Relaxed structures from a DFT study of an adlayer of SiH3 on Si-terminated IrSi(011) (axes b < a < c)

They can include metastable forms and reference structures, such as a clean host or a free molecule. Learned potentials proposed many of the starting structures, and made any amorphous part.

A slab (H24Ir48Si56), relaxed in rev-vdW-DF2 with the first 48 atoms held:
128
Lattice="13.176 0 0 -5.5698 11.9409 0 0 0 25" pbc="T T F"
Si 6.923 2.416 6
Si -0.296 2.818 6
Si 2.237 5.401 6
Si 8.194 5.803 6
Si -2.449 8.386 6
Si 3.507 8.788 6
Si 6.04 11.371 6
Si -1.179 11.774 6
Ir 0.398 0.6 6.788
Ir 4.62 2.107 6.788
Ir 8.888 3.585 6.788
Ir -0.066 5.092 6.788
Ir 4.201 6.571 6.788
Ir 8.423 8.078 6.788
Ir -0.485 9.556 6.788
Ir 3.737 11.063 6.788
Ir 6.696 0.194 7.05
Ir 10.963 1.672 7.05
Ir 2.009 3.179 7.05
Ir 6.277 4.657 7.05
Ir -2.677 6.164 7.05
Ir 1.59 7.643 7.05
Ir 5.812 9.15 7.05
Ir -3.096 10.628 7.05
Si 2.703 0.961 7.837
Si 8.66 1.364 7.837
Si 11.193 3.947 7.837
Si 3.973 4.349 7.837
Si 6.506 6.932 7.837
Si -0.713 7.334 7.837
Si 1.82 9.917 7.837
Si 7.777 10.319 7.837
Si 12.434 0.724 8.916
Si 5.215 1.126 8.916
Si 7.747 3.709 8.916
Si 0.528 4.111 8.916
Si 3.061 6.694 8.916
Si 9.018 7.096 8.916
Si -1.625 9.68 8.916
Si 4.331 10.082 8.916
Ir 10.131 0.415 9.704
Ir 1.222 1.894 9.704
Ir 5.444 3.401 9.704
Ir 9.712 4.879 9.704
Ir 0.758 6.386 9.704
Ir 5.025 7.864 9.704
Ir -3.929 9.371 9.704
Ir 0.339 10.849 9.704
Ir 7.537 1.462 9.945
Ir 2.856 4.499 9.9
Ir 7.087 5.961 9.945
Ir -1.854 7.457 9.932
Ir 2.387 8.931 9.95
Ir 6.663 10.437 9.933
Ir 3.302 0.006 9.981
Ir -1.388 2.985 9.953
Si 3.504 2.297 10.705
Si -1.161 5.267 10.683
Si 9.445 2.698 10.812
Si 4.772 5.682 10.825
Si 7.388 8.206 10.83
Si 0.086 8.652 10.84
Si 2.694 11.175 10.835
Si -4.595 11.657 10.835
Si 6.266 2.545 11.797
Si 8.62 5.297 11.811
Si 1.571 5.578 11.82
Si 3.922 8.245 11.807
Si -3.103 8.584 11.818
Si -0.671 11.114 11.849
Si 5.407 11.524 11.789
Si 0.247 2.16 11.881
Ir 2.218 3.386 12.541
Ir 5.999 9.333 12.631
Ir 6.894 0.384 12.716
Ir 4.235 1.37 12.734
Ir 11.108 1.888 12.652
Ir 6.412 4.853 12.693
Ir -2.526 6.409 12.698
Ir -2.957 10.871 12.713
Ir -0.454 4.394 12.753
Ir 1.742 7.858 12.774
Ir -0.002 0.013 13.141
Ir 8.488 2.978 13.191
Ir 3.783 5.92 13.195
Ir -0.888 8.942 13.157
Ir 3.417 10.396 13.218
Si 4.437 3.619 13.304
Si -0.21 6.634 13.34
Ir 8.067 7.433 13.302
Si 9.213 0.738 13.371
Si 10.473 4.147 13.358
Si 5.746 7.093 13.428
Si 8.3 9.719 13.427
Si 1.088 10.095 13.649
Si 2.022 1.237 13.739
Si 11.839 1.271 14.816
Si 6.907 3.911 14.818
Si 5.073 9.532 14.806
H 8.313 2.828 14.91
H 3.504 5.592 14.875
Si 9.688 6.532 14.866
Si 2.243 6.84 14.867
H -1.263 8.784 14.881
H 3.37 10.039 14.905
Si -2.307 10.143 14.855
H 7.28 11.813 14.864
Si 6.541 0.332 15.033
H 7.929 7.12 14.97
H 0.869 10.603 15.264
H 5.889 2.925 15.352
H 1.164 5.939 15.427
H 9.418 5.211 15.535
H 4.857 8.186 15.465
H 10.777 0.687 15.709
H -0.606 2.267 15.653
H -3.406 9.508 15.665
H 5.314 0.696 15.785
H -1.616 11.043 15.821
H -2.867 7.358 15.94
H 5.706 10.359 15.872
H 7.716 0.475 15.951
Si 2.184 1.774 16.039
H 7.215 4.792 15.983
H 2.678 7.695 16.014
H 1.553 3.1 16.324
H 3.634 1.901 16.397
H 1.567 0.749 16.945

A slab (H27Ir48Si57), relaxed in rev-vdW-DF2 with the first 48 atoms held:
132
Lattice="13.176 0 0 -5.5698 11.9409 0 0 0 25" pbc="T T F"
Si 6.923 2.416 6
Si -0.296 2.818 6
Si 2.237 5.401 6
Si 8.194 5.803 6
Si -2.449 8.386 6
Si 3.507 8.788 6
Si 6.04 11.371 6
Si -1.179 11.774 6
Ir 0.398 0.6 6.788
Ir 4.62 2.107 6.788
Ir 8.888 3.585 6.788
Ir -0.066 5.092 6.788
Ir 4.201 6.571 6.788
Ir 8.423 8.078 6.788
Ir -0.485 9.556 6.788
Ir 3.737 11.063 6.788
Ir 6.696 0.194 7.05
Ir 10.963 1.672 7.05
Ir 2.009 3.179 7.05
Ir 6.277 4.657 7.05
Ir -2.677 6.164 7.05
Ir 1.59 7.643 7.05
Ir 5.812 9.15 7.05
Ir -3.096 10.628 7.05
Si 2.703 0.961 7.837
Si 8.66 1.364 7.837
Si 11.193 3.947 7.837
Si 3.973 4.349 7.837
Si 6.506 6.932 7.837
Si -0.713 7.334 7.837
Si 1.82 9.917 7.837
Si 7.777 10.319 7.837
Si 12.434 0.724 8.916
Si 5.215 1.126 8.916
Si 7.747 3.709 8.916
Si 0.528 4.111 8.916
Si 3.061 6.694 8.916
Si 9.018 7.096 8.916
Si -1.625 9.68 8.916
Si 4.331 10.082 8.916
Ir 10.131 0.415 9.704
Ir 1.222 1.894 9.704
Ir 5.444 3.401 9.704
Ir 9.712 4.879 9.704
Ir 0.758 6.386 9.704
Ir 5.025 7.864 9.704
Ir -3.929 9.371 9.704
Ir 0.339 10.849 9.704
Ir 11.78 2.964 9.931
Ir 7.105 5.959 9.936
Ir 2.409 8.942 9.937
Ir -2.295 11.922 9.937
Ir 7.524 1.477 10.006
Ir 2.84 4.478 9.963
Ir -1.845 7.453 10.006
Ir 6.639 10.439 9.962
Si 9.516 2.65 10.701
Si 4.823 5.645 10.668
Si 0.136 8.628 10.688
Si 3.556 2.249 10.801
Si -1.14 5.229 10.846
Si 7.365 8.232 10.822
Si -4.606 11.634 10.774
Si 2.692 11.209 10.859
Si 0.093 2.308 11.802
Si 6.12 2.577 11.844
Si 8.64 5.247 11.818
Si 3.919 8.299 11.801
Si -0.762 11.241 11.784
Si 1.407 5.593 11.851
Si -3.275 8.539 11.866
Si 5.235 11.56 11.869
Ir 11.077 1.869 12.717
Ir 8.404 2.889 12.741
Ir 2.109 3.414 12.697
Ir 6.395 4.875 12.666
Ir 3.727 5.92 12.714
Ir 1.718 7.871 12.709
Ir 5.923 9.38 12.722
Ir -2.961 10.833 12.708
Ir 6.766 0.414 12.839
Ir -2.603 6.359 12.841
Ir -0.957 8.869 12.757
Ir 4.2 1.536 13.146
Ir -0.475 4.483 13.149
Ir 7.992 7.458 13.108
Ir 7.583 11.882 13.072
Ir 3.351 10.506 13.173
Si 1.893 1.157 13.28
Si 5.631 7.106 13.273
Si 0.982 10.069 13.258
Si 10.325 4.061 13.356
Si 4.383 3.838 13.572
Si -0.295 6.773 13.628
Si 8.284 9.706 13.778
Si 9.027 0.878 13.881
H 7.429 11.624 14.742
Si 5.563 0.484 14.816
Si 11.784 1.002 14.785
H 7.863 7.194 14.839
Si 4.839 9.398 14.823
H 4.036 1.383 14.867
Si 1.223 3.732 14.854
H -0.44 4.074 14.891
Si 9.41 6.456 14.886
H 3.32 10.232 14.906
Si -2.345 10.491 14.925
Si 6.413 4.499 14.963
Si 1.692 7.649 15.035
H 4.776 3.957 15.179
H -0.733 11.029 15.188
H 0.181 6.898 15.254
H 4.335 8.047 15.293
H 8.549 9.682 15.279
H 8.894 5.141 15.454
H 10.954 0.024 15.551
H -2.059 9.207 15.641
H 1.205 2.493 15.703
H 6.954 3.312 15.68
H -0.792 1.87 15.829
H 1.775 4.784 15.754
H 6.193 5.611 15.944
H 2.494 6.737 15.896
H 1.279 8.826 15.875
H 5.531 9.938 16.033
H -2.908 11.432 15.956
H -3.204 7.188 16.064
H 5.969 0.815 16.214
Si 8.997 1.235 16.243
H 10.098 2.18 16.627
H 7.749 1.887 16.746
H 3.576 11.903 17.02

A slab (H27Ir48Si57), relaxed in rev-vdW-DF2 with the first 48 atoms held:
132
Lattice="13.176 0 0 -5.5698 11.9409 0 0 0 25" pbc="T T F"
Si 6.923 2.416 6
Si -0.296 2.818 6
Si 2.237 5.401 6
Si 8.194 5.803 6
Si -2.449 8.386 6
Si 3.507 8.788 6
Si 6.04 11.371 6
Si -1.179 11.774 6
Ir 0.398 0.6 6.788
Ir 4.62 2.107 6.788
Ir 8.888 3.585 6.788
Ir -0.066 5.092 6.788
Ir 4.201 6.571 6.788
Ir 8.423 8.078 6.788
Ir -0.485 9.556 6.788
Ir 3.737 11.063 6.788
Ir 6.696 0.194 7.05
Ir 10.963 1.672 7.05
Ir 2.009 3.179 7.05
Ir 6.277 4.657 7.05
Ir -2.677 6.164 7.05
Ir 1.59 7.643 7.05
Ir 5.812 9.15 7.05
Ir -3.096 10.628 7.05
Si 2.703 0.961 7.837
Si 8.66 1.364 7.837
Si 11.193 3.947 7.837
Si 3.973 4.349 7.837
Si 6.506 6.932 7.837
Si -0.713 7.334 7.837
Si 1.82 9.917 7.837
Si 7.777 10.319 7.837
Si 12.434 0.724 8.916
Si 5.215 1.126 8.916
Si 7.747 3.709 8.916
Si 0.528 4.111 8.916
Si 3.061 6.694 8.916
Si 9.018 7.096 8.916
Si -1.625 9.68 8.916
Si 4.331 10.082 8.916
Ir 10.131 0.415 9.704
Ir 1.222 1.894 9.704
Ir 5.444 3.401 9.704
Ir 9.712 4.879 9.704
Ir 0.758 6.386 9.704
Ir 5.025 7.864 9.704
Ir -3.929 9.371 9.704
Ir 0.339 10.849 9.704
Ir 11.772 2.959 9.925
Ir 7.112 5.957 9.932
Ir 2.401 8.933 9.929
Ir 6.639 10.426 9.944
Ir -2.295 11.93 9.946
Ir 7.537 1.492 9.993
Ir 2.844 4.48 9.954
Ir -1.847 7.449 10.021
Si 9.505 2.684 10.738
Si 4.831 5.641 10.664
Si 0.131 8.63 10.703
Si 3.573 2.25 10.817
Si -1.163 5.221 10.843
Si 7.357 8.226 10.792
Si 2.68 11.2 10.833
Si -4.622 11.643 10.805
Si 0.113 2.317 11.797
Si 1.406 5.596 11.845
Si 3.901 8.302 11.796
Si -3.258 8.521 11.846
Si -0.766 11.235 11.792
Si 5.338 11.557 11.819
Si 6.115 2.592 11.869
Si 8.704 5.188 11.853
Ir 2.146 3.419 12.649
Ir 11.079 1.92 12.685
Ir 6.402 4.883 12.667
Ir 3.72 5.906 12.698
Ir 1.707 7.869 12.714
Ir 5.899 9.398 12.733
Ir -2.985 10.849 12.688
Ir 6.771 0.401 12.78
Ir 8.422 2.944 12.819
Ir -0.967 8.87 12.771
Ir -2.629 6.354 12.921
Ir -0.493 4.465 13.093
Ir 7.958 7.502 13.084
Ir 13.141 0.008 13.159
Ir 4.232 1.525 13.151
Ir 3.318 10.464 13.174
Si 1.923 1.189 13.331
Si 5.601 7.099 13.261
Si 0.946 10.075 13.307
Si 9.106 0.808 13.434
Si -0.302 6.752 13.628
Si 8.233 9.741 13.605
Si 4.407 3.848 13.702
Si 10.366 4.018 13.842
Si 11.68 1.048 14.8
Si 1.242 3.68 14.795
H -0.397 4.001 14.806
Si 9.296 6.511 14.832
H 7.775 7.341 14.814
Si 4.81 9.413 14.839
H 7.357 11.698 14.837
Si 5.667 0.52 14.867
H 4.117 1.343 14.875
Si 6.881 4.617 14.921
H 3.266 10.214 14.914
Si 1.713 7.574 15.03
Si -2.826 10.348 14.964
H 4.52 3.964 15.216
H 8.412 5.205 15.197
H 0.2 6.827 15.249
H -4.405 9.7 15.194
H 4.343 8.067 15.355
H -0.43 11.156 15.441
H 10.64 0.22 15.499
H 1.178 2.394 15.585
H -2.183 9.176 15.636
H 7.093 3.336 15.669
H 1.762 4.68 15.767
H 2.519 6.615 15.833
H 12.279 1.888 15.869
H 6.279 5.593 15.897
H 1.334 8.723 15.919
H 6.295 1.218 16.03
H 5.484 10.034 16.021
H -3.072 11.409 15.993
H 9.688 6.919 16.217
Si 10.306 3.702 16.253
H 9.864 2.294 16.518
H -1.528 3.929 16.88
H 9.351 4.547 17.036

A slab (H27Ir48Si57), relaxed in rev-vdW-DF2 with the first 48 atoms held:
132
Lattice="13.176 0 0 -5.5698 11.9409 0 0 0 25" pbc="T T F"
Si 6.923 2.416 6
Si -0.296 2.818 6
Si 2.237 5.401 6
Si 8.194 5.803 6
Si -2.449 8.386 6
Si 3.507 8.788 6
Si 6.04 11.371 6
Si -1.179 11.774 6
Ir 0.398 0.6 6.788
Ir 4.62 2.107 6.788
Ir 8.888 3.585 6.788
Ir -0.066 5.092 6.788
Ir 4.201 6.571 6.788
Ir 8.423 8.078 6.788
Ir -0.485 9.556 6.788
Ir 3.737 11.063 6.788
Ir 6.696 0.194 7.05
Ir 10.963 1.672 7.05
Ir 2.009 3.179 7.05
Ir 6.277 4.657 7.05
Ir -2.677 6.164 7.05
Ir 1.59 7.643 7.05
Ir 5.812 9.15 7.05
Ir -3.096 10.628 7.05
Si 2.703 0.961 7.837
Si 8.66 1.364 7.837
Si 11.193 3.947 7.837
Si 3.973 4.349 7.837
Si 6.506 6.932 7.837
Si -0.713 7.334 7.837
Si 1.82 9.917 7.837
Si 7.777 10.319 7.837
Si 12.434 0.724 8.916
Si 5.215 1.126 8.916
Si 7.747 3.709 8.916
Si 0.528 4.111 8.916
Si 3.061 6.694 8.916
Si 9.018 7.096 8.916
Si -1.625 9.68 8.916
Si 4.331 10.082 8.916
Ir 10.131 0.415 9.704
Ir 1.222 1.894 9.704
Ir 5.444 3.401 9.704
Ir 9.712 4.879 9.704
Ir 0.758 6.386 9.704
Ir 5.025 7.864 9.704
Ir -3.929 9.371 9.704
Ir 0.339 10.849 9.704
Ir 11.764 2.947 9.944
Ir 2.843 4.473 9.948
Ir 6.633 10.421 9.938
Ir -2.289 11.929 9.941
Ir 7.519 1.503 10
Ir 7.113 5.959 9.954
Ir -1.848 7.446 10.02
Ir 2.423 8.957 9.966
Si 9.501 2.685 10.743
Si 4.836 5.642 10.694
Si 0.137 8.623 10.684
Si 2.64 11.246 10.686
Si 3.579 2.251 10.815
Si -1.167 5.217 10.843
Si 7.343 8.232 10.795
Si -4.614 11.626 10.785
Si 0.092 2.294 11.803
Si 1.416 5.568 11.84
Si -0.762 11.221 11.783
Si 5.33 11.536 11.803
Si 6.116 2.61 11.887
Si 8.681 5.165 11.858
Si 3.996 8.186 11.85
Si -3.283 8.499 11.857
Ir 2.134 3.393 12.646
Ir 6.39 4.885 12.717
Ir 3.712 5.895 12.698
Ir 1.709 7.834 12.699
Ir -2.961 10.811 12.698
Ir 11.088 1.853 12.791
Ir 8.435 2.912 12.82
Ir -0.968 8.84 12.75
Ir 5.911 9.405 12.762
Ir 3.272 10.411 12.79
Ir 6.739 0.388 12.853
Ir -2.628 6.319 12.9
Ir 7.929 7.45 13.038
Ir -0.496 4.439 13.097
Ir 7.609 11.887 13.106
Ir 4.228 1.546 13.162
Si 1.934 1.15 13.272
Si 0.963 10.031 13.271
Si 9.07 0.709 13.378
Si -0.293 6.73 13.601
Si 5.56 7.103 13.625
Si 4.394 3.863 13.729
Si 8.284 9.674 13.726
Si 10.365 3.993 13.843
H 7.719 7.264 14.743
Si 5.579 0.496 14.847
Si 11.697 0.794 14.771
Si 1.185 3.625 14.784
H -0.447 4.05 14.808
Si 9.284 6.51 14.795
H 7.568 11.677 14.803
H 4.064 1.4 14.885
Si 6.944 4.517 14.931
Si 5.234 9.793 14.929
Si -2.346 10.465 14.915
Si 1.702 7.601 15.015
H 5.29 7.247 15.115
H 4.447 3.964 15.244
H 8.46 5.157 15.202
H 0.225 6.814 15.24
H 8.556 9.614 15.224
H -0.747 11.052 15.236
H 5.153 11.501 15.224
H 0.986 2.332 15.542
H 3.882 9.518 15.541
H 7.153 3.178 15.584
H -2.086 9.178 15.64
H 1.739 4.579 15.791
H 2.581 6.713 15.832
H 1.287 8.758 15.88
H -2.948 11.392 15.939
H 6.368 5.395 16.007
H 11.972 1.31 16.142
H 6.214 9.585 16.055
H 6.058 0.864 16.215
Si 10.31 3.633 16.232
H 9.645 6.973 16.172
H 9.631 2.314 16.467
H -1.483 3.558 16.806
H 9.579 4.628 17.082

A slab (H27Ir48Si57), relaxed in rev-vdW-DF2 with the first 48 atoms held:
132
Lattice="13.176 0 0 -5.5698 11.9409 0 0 0 25" pbc="T T F"
Si 6.923 2.416 6
Si -0.296 2.818 6
Si 2.237 5.401 6
Si 8.194 5.803 6
Si -2.449 8.386 6
Si 3.507 8.788 6
Si 6.04 11.371 6
Si -1.179 11.774 6
Ir 0.398 0.6 6.788
Ir 4.62 2.107 6.788
Ir 8.888 3.585 6.788
Ir -0.066 5.092 6.788
Ir 4.201 6.571 6.788
Ir 8.423 8.078 6.788
Ir -0.485 9.556 6.788
Ir 3.737 11.063 6.788
Ir 6.696 0.194 7.05
Ir 10.963 1.672 7.05
Ir 2.009 3.179 7.05
Ir 6.277 4.657 7.05
Ir -2.677 6.164 7.05
Ir 1.59 7.643 7.05
Ir 5.812 9.15 7.05
Ir -3.096 10.628 7.05
Si 2.703 0.961 7.837
Si 8.66 1.364 7.837
Si 11.193 3.947 7.837
Si 3.973 4.349 7.837
Si 6.506 6.932 7.837
Si -0.713 7.334 7.837
Si 1.82 9.917 7.837
Si 7.777 10.319 7.837
Si 12.434 0.724 8.916
Si 5.215 1.126 8.916
Si 7.747 3.709 8.916
Si 0.528 4.111 8.916
Si 3.061 6.694 8.916
Si 9.018 7.096 8.916
Si -1.625 9.68 8.916
Si 4.331 10.082 8.916
Ir 10.131 0.415 9.704
Ir 1.222 1.894 9.704
Ir 5.444 3.401 9.704
Ir 9.712 4.879 9.704
Ir 0.758 6.386 9.704
Ir 5.025 7.864 9.704
Ir -3.929 9.371 9.704
Ir 0.339 10.849 9.704
Ir 7.111 5.959 9.928
Ir 2.406 8.945 9.943
Ir -2.293 11.92 9.948
Ir 7.531 1.481 9.984
Ir -1.381 2.978 9.961
Ir 2.838 4.472 9.989
Ir -1.853 7.464 9.992
Ir 6.645 10.446 9.979
Si 9.524 2.643 10.698
Si -1.174 5.266 10.73
Si 4.831 5.647 10.661
Si 0.13 8.634 10.712
Si 3.542 2.244 10.813
Si 7.364 8.229 10.824
Si -4.588 11.641 10.786
Si 2.689 11.21 10.869
Si 0.166 2.222 11.846
Si 6.133 2.563 11.835
Si 8.66 5.249 11.821
Si 1.419 5.572 11.845
Si 3.916 8.285 11.798
Si -0.757 11.21 11.804
Si -3.242 8.553 11.865
Si 5.22 11.561 11.881
Ir 6.418 4.876 12.641
Ir 8.415 2.89 12.731
Ir 3.745 5.902 12.714
Ir 1.727 7.84 12.715
Ir 5.898 9.367 12.747
Ir -2.954 10.855 12.729
Ir 6.789 0.389 12.759
Ir 11.082 1.854 12.755
Ir 2.12 3.428 12.773
Ir -0.523 4.443 12.824
Ir -0.937 8.858 12.793
Ir -2.611 6.373 12.865
Ir 4.207 1.505 13.107
Ir 7.986 7.468 13.134
Ir 7.587 11.878 13.058
Ir 3.347 10.491 13.207
Si 5.635 7.089 13.277
Si 0.988 10.052 13.314
Si 10.345 4.056 13.363
Si 1.896 1.175 13.55
Si 4.436 3.804 13.529
Si -0.298 6.676 13.555
Si 8.28 9.704 13.65
Si 9.027 0.878 13.875
H 7.411 11.593 14.729
Si 5.626 0.452 14.808
Si 11.814 1.002 14.805
H 4.115 1.322 14.831
Si 4.772 9.367 14.84
Si 6.444 4.501 14.941
Si 9.391 6.425 14.896
H 7.851 7.207 14.86
H 3.238 10.244 14.922
Si 1.786 7.277 14.972
Si -2.751 10.341 14.988
Si 1.72 3.297 15.052
H 4.849 3.888 15.133
H 1.633 1.62 15.2
H 0.209 6.62 15.157
H -4.372 9.701 15.223
H 4.213 8.031 15.314
H -0.521 11.074 15.321
H 8.825 5.12 15.434
H 10.995 0.042 15.604
H 2.419 6.068 15.598
H -2.123 9.158 15.646
H 7.038 3.352 15.672
H -0.652 1.836 15.814
H 0.468 3.713 15.751
H 6.158 5.613 15.907
H 6.175 1.081 16.042
H 2.837 3.381 16.049
H 1.558 8.297 16.047
H -3.014 11.381 16.038
H -3.235 7.122 16.099
H 5.457 9.9 16.057
Si 9.048 1.3 16.236
H 10.211 2.203 16.543
H 7.867 2.039 16.777
H 9.171 0.05 17.054

A slab (H30Ir48Si58), relaxed in rev-vdW-DF2 with the first 48 atoms held:
136
Lattice="13.176 0 0 -5.5698 11.9409 0 0 0 25" pbc="T T F"
Si 6.923 2.416 6
Si -0.296 2.818 6
Si 2.237 5.401 6
Si 8.194 5.803 6
Si -2.449 8.386 6
Si 3.507 8.788 6
Si 6.04 11.371 6
Si -1.179 11.774 6
Ir 0.398 0.6 6.788
Ir 4.62 2.107 6.788
Ir 8.888 3.585 6.788
Ir -0.066 5.092 6.788
Ir 4.201 6.571 6.788
Ir 8.423 8.078 6.788
Ir -0.485 9.556 6.788
Ir 3.737 11.063 6.788
Ir 6.696 0.194 7.05
Ir 10.963 1.672 7.05
Ir 2.009 3.179 7.05
Ir 6.277 4.657 7.05
Ir -2.677 6.164 7.05
Ir 1.59 7.643 7.05
Ir 5.812 9.15 7.05
Ir -3.096 10.628 7.05
Si 2.703 0.961 7.837
Si 8.66 1.364 7.837
Si 11.193 3.947 7.837
Si 3.973 4.349 7.837
Si 6.506 6.932 7.837
Si -0.713 7.334 7.837
Si 1.82 9.917 7.837
Si 7.777 10.319 7.837
Si 12.434 0.724 8.916
Si 5.215 1.126 8.916
Si 7.747 3.709 8.916
Si 0.528 4.111 8.916
Si 3.061 6.694 8.916
Si 9.018 7.096 8.916
Si -1.625 9.68 8.916
Si 4.331 10.082 8.916
Ir 10.131 0.415 9.704
Ir 1.222 1.894 9.704
Ir 5.444 3.401 9.704
Ir 9.712 4.879 9.704
Ir 0.758 6.386 9.704
Ir 5.025 7.864 9.704
Ir -3.929 9.371 9.704
Ir 0.339 10.849 9.704
Ir 7.1 5.947 9.926
Ir 2.408 8.942 9.942
Ir 7.514 1.48 9.983
Ir -1.386 2.981 9.966
Ir 2.831 4.472 9.98
Ir -1.851 7.466 9.967
Ir 6.631 10.425 9.986
Ir -2.256 11.932 9.953
Si 9.5 2.65 10.696
Si -1.172 5.279 10.713
Si 4.817 5.647 10.665
Si -4.546 11.607 10.679
Si 3.538 2.258 10.765
Si 7.351 8.214 10.805
Si 0.127 8.635 10.759
Si 2.605 11.22 10.754
Si 0.122 2.145 11.825
Si 6.102 2.489 11.848
Si 8.6 5.186 11.807
Si 3.928 8.212 11.823
Si -3.239 8.5 11.849
Si 1.383 5.536 11.863
Si -0.669 11.078 11.881
Si 5.212 11.459 11.87
Ir 6.369 4.799 12.638
Ir -2.961 10.785 12.646
Ir 11.049 1.793 12.688
Ir 2.049 3.346 12.718
Ir 3.726 5.833 12.738
Ir -2.61 6.323 12.734
Ir 1.694 7.762 12.699
Ir 7.522 11.789 12.726
Ir 8.406 2.846 12.758
Ir -0.552 4.369 12.766
Ir -0.939 8.81 12.834
Ir 3.239 10.35 12.826
Ir 6.726 0.344 12.864
Ir 5.9 9.338 12.877
Ir 4.115 1.445 13.019
Ir 7.974 7.402 13.053
Si 10.329 4.037 13.299
Si 5.611 7.06 13.307
Si 9.038 0.645 13.539
Si 1.787 1.039 13.451
Si 4.375 3.711 13.523
Si 8.245 9.688 13.566
Si -0.296 6.606 13.704
Si 1.015 9.914 13.777
H 3.857 1.232 14.685
Si 5.502 0.549 14.834
Si 9.427 6.422 14.805
H 7.851 7.124 14.767
Si 1.407 3.1 14.929
Si 6.44 4.389 14.929
Si 2.484 7.224 14.87
Si -2.785 10.311 14.918
Si 11.007 1.463 14.991
H 1.478 1.391 15.057
H 4.838 3.756 15.13
H -4.391 9.65 15.119
H 9.542 0.64 15.168
H 2.694 5.772 15.234
H 3.715 7.939 15.305
Si 5.688 9.521 15.274
H 8.928 5.124 15.41
H -0.771 11.261 15.408
H 0.006 3.088 15.466
H 7.125 3.271 15.639
H -2.139 9.134 15.567
H 4.436 10.183 15.745
H 11.861 0.508 15.756
H 10.596 2.579 15.904
H 6.161 5.491 15.905
H 1.463 7.634 15.915
H 6.794 10.312 15.921
H 5.814 1.431 15.994
Si -0.473 6.116 16.028
H -3.245 7.225 15.956
H 5.797 8.2 15.988
H -3.106 11.338 15.96
H 2.352 3.308 16.071
H -1.651 5.181 16.113
Si 1.338 10.062 16.169
H 1.479 11.545 16.405
H 0.672 5.343 16.606
H 2.606 9.513 16.726
H -0.765 7.276 16.925
H 0.182 9.602 16.999

A slab (H30Ir48Si58), relaxed in rev-vdW-DF2 with the first 48 atoms held:
136
Lattice="13.176 0 0 -5.5698 11.9409 0 0 0 25" pbc="T T F"
Si 6.923 2.416 6
Si -0.296 2.818 6
Si 2.237 5.401 6
Si 8.194 5.803 6
Si -2.449 8.386 6
Si 3.507 8.788 6
Si 6.04 11.371 6
Si -1.179 11.774 6
Ir 0.398 0.6 6.788
Ir 4.62 2.107 6.788
Ir 8.888 3.585 6.788
Ir -0.066 5.092 6.788
Ir 4.201 6.571 6.788
Ir 8.423 8.078 6.788
Ir -0.485 9.556 6.788
Ir 3.737 11.063 6.788
Ir 6.696 0.194 7.05
Ir 10.963 1.672 7.05
Ir 2.009 3.179 7.05
Ir 6.277 4.657 7.05
Ir -2.677 6.164 7.05
Ir 1.59 7.643 7.05
Ir 5.812 9.15 7.05
Ir -3.096 10.628 7.05
Si 2.703 0.961 7.837
Si 8.66 1.364 7.837
Si 11.193 3.947 7.837
Si 3.973 4.349 7.837
Si 6.506 6.932 7.837
Si -0.713 7.334 7.837
Si 1.82 9.917 7.837
Si 7.777 10.319 7.837
Si 12.434 0.724 8.916
Si 5.215 1.126 8.916
Si 7.747 3.709 8.916
Si 0.528 4.111 8.916
Si 3.061 6.694 8.916
Si 9.018 7.096 8.916
Si -1.625 9.68 8.916
Si 4.331 10.082 8.916
Ir 10.131 0.415 9.704
Ir 1.222 1.894 9.704
Ir 5.444 3.401 9.704
Ir 9.712 4.879 9.704
Ir 0.758 6.386 9.704
Ir 5.025 7.864 9.704
Ir -3.929 9.371 9.704
Ir 0.339 10.849 9.704
Ir 11.774 2.97 9.94
Ir -2.257 11.93 9.916
Ir 7.52 1.493 9.999
Ir 2.84 4.477 9.969
Ir 7.087 5.952 9.954
Ir -1.84 7.449 9.988
Ir 2.414 8.941 9.962
Ir 6.634 10.439 9.987
Si -4.543 11.612 10.642
Si 9.499 2.661 10.708
Si 0.141 8.624 10.741
Si 2.605 11.228 10.732
Si 3.555 2.252 10.778
Si -1.122 5.234 10.843
Si 4.788 5.669 10.753
Si 7.343 8.224 10.789
Si 0.076 2.235 11.787
Si 6.113 2.53 11.844
Si 8.609 5.19 11.807
Si 3.944 8.16 11.838
Si -3.251 8.483 11.838
Si -0.672 11.097 11.844
Si 5.193 11.483 11.847
Si 1.391 5.553 11.87
Ir -2.965 10.793 12.572
Ir 11.06 1.803 12.697
Ir 2.061 3.339 12.677
Ir 6.386 4.826 12.699
Ir 1.674 7.788 12.733
Ir 7.526 11.805 12.687
Ir 8.418 2.849 12.792
Ir -2.591 6.318 12.761
Ir -0.964 8.829 12.794
Ir 5.913 9.354 12.763
Ir 3.227 10.349 12.795
Ir 6.716 0.357 12.862
Ir 3.753 5.867 13.001
Ir 7.983 7.416 13.03
Ir 4.133 1.481 13.07
Ir -0.48 4.447 13.139
Si 1.793 1.052 13.265
Si 10.339 4.04 13.323
Si 5.679 7.096 13.534
Si 9.026 0.633 13.552
Si 4.426 3.705 13.599
Si 8.262 9.725 13.603
Si 0.992 9.931 13.764
Si -0.339 6.763 13.87
H 3.502 5.516 14.647
H 7.809 7.17 14.723
Si 5.472 0.455 14.786
H 3.923 1.3 14.776
Si 0.987 3.373 14.789
H -0.591 4.11 14.848
Si 9.42 6.508 14.808
Si 2.538 7.036 14.761
Si -2.526 10.512 14.844
Si 11.116 1.232 14.953
Si 6.558 4.277 14.951
Si 5.603 9.21 15.051
H 8.594 9.766 15.098
H 9.555 0.578 15.156
H 4.924 3.697 15.184
H 5.491 7.485 15.155
H -0.973 11.104 15.162
H 0.508 2.037 15.335
H 8.939 5.223 15.462
H 11.783 0.038 15.573
H 7.133 3.062 15.605
H 3.434 7.893 15.577
H -2.234 9.253 15.591
H 1.789 6.237 15.758
H 4.421 9.698 15.815
H -3.138 11.495 15.806
H -3.378 7.421 15.922
H 10.913 2.265 16.021
H 1.673 4.014 15.951
H 6.354 5.317 16.013
H 6.75 9.164 16.013
H 5.857 0.891 16.165
Si -0.749 6.55 16.236
Si 1.222 9.834 16.16
H -1.879 5.559 16.291
H 1.383 8.408 16.59
H 2.458 10.578 16.567
H -1.202 7.794 16.935
H 0.099 10.347 17.005
H 0.313 5.933 17.088
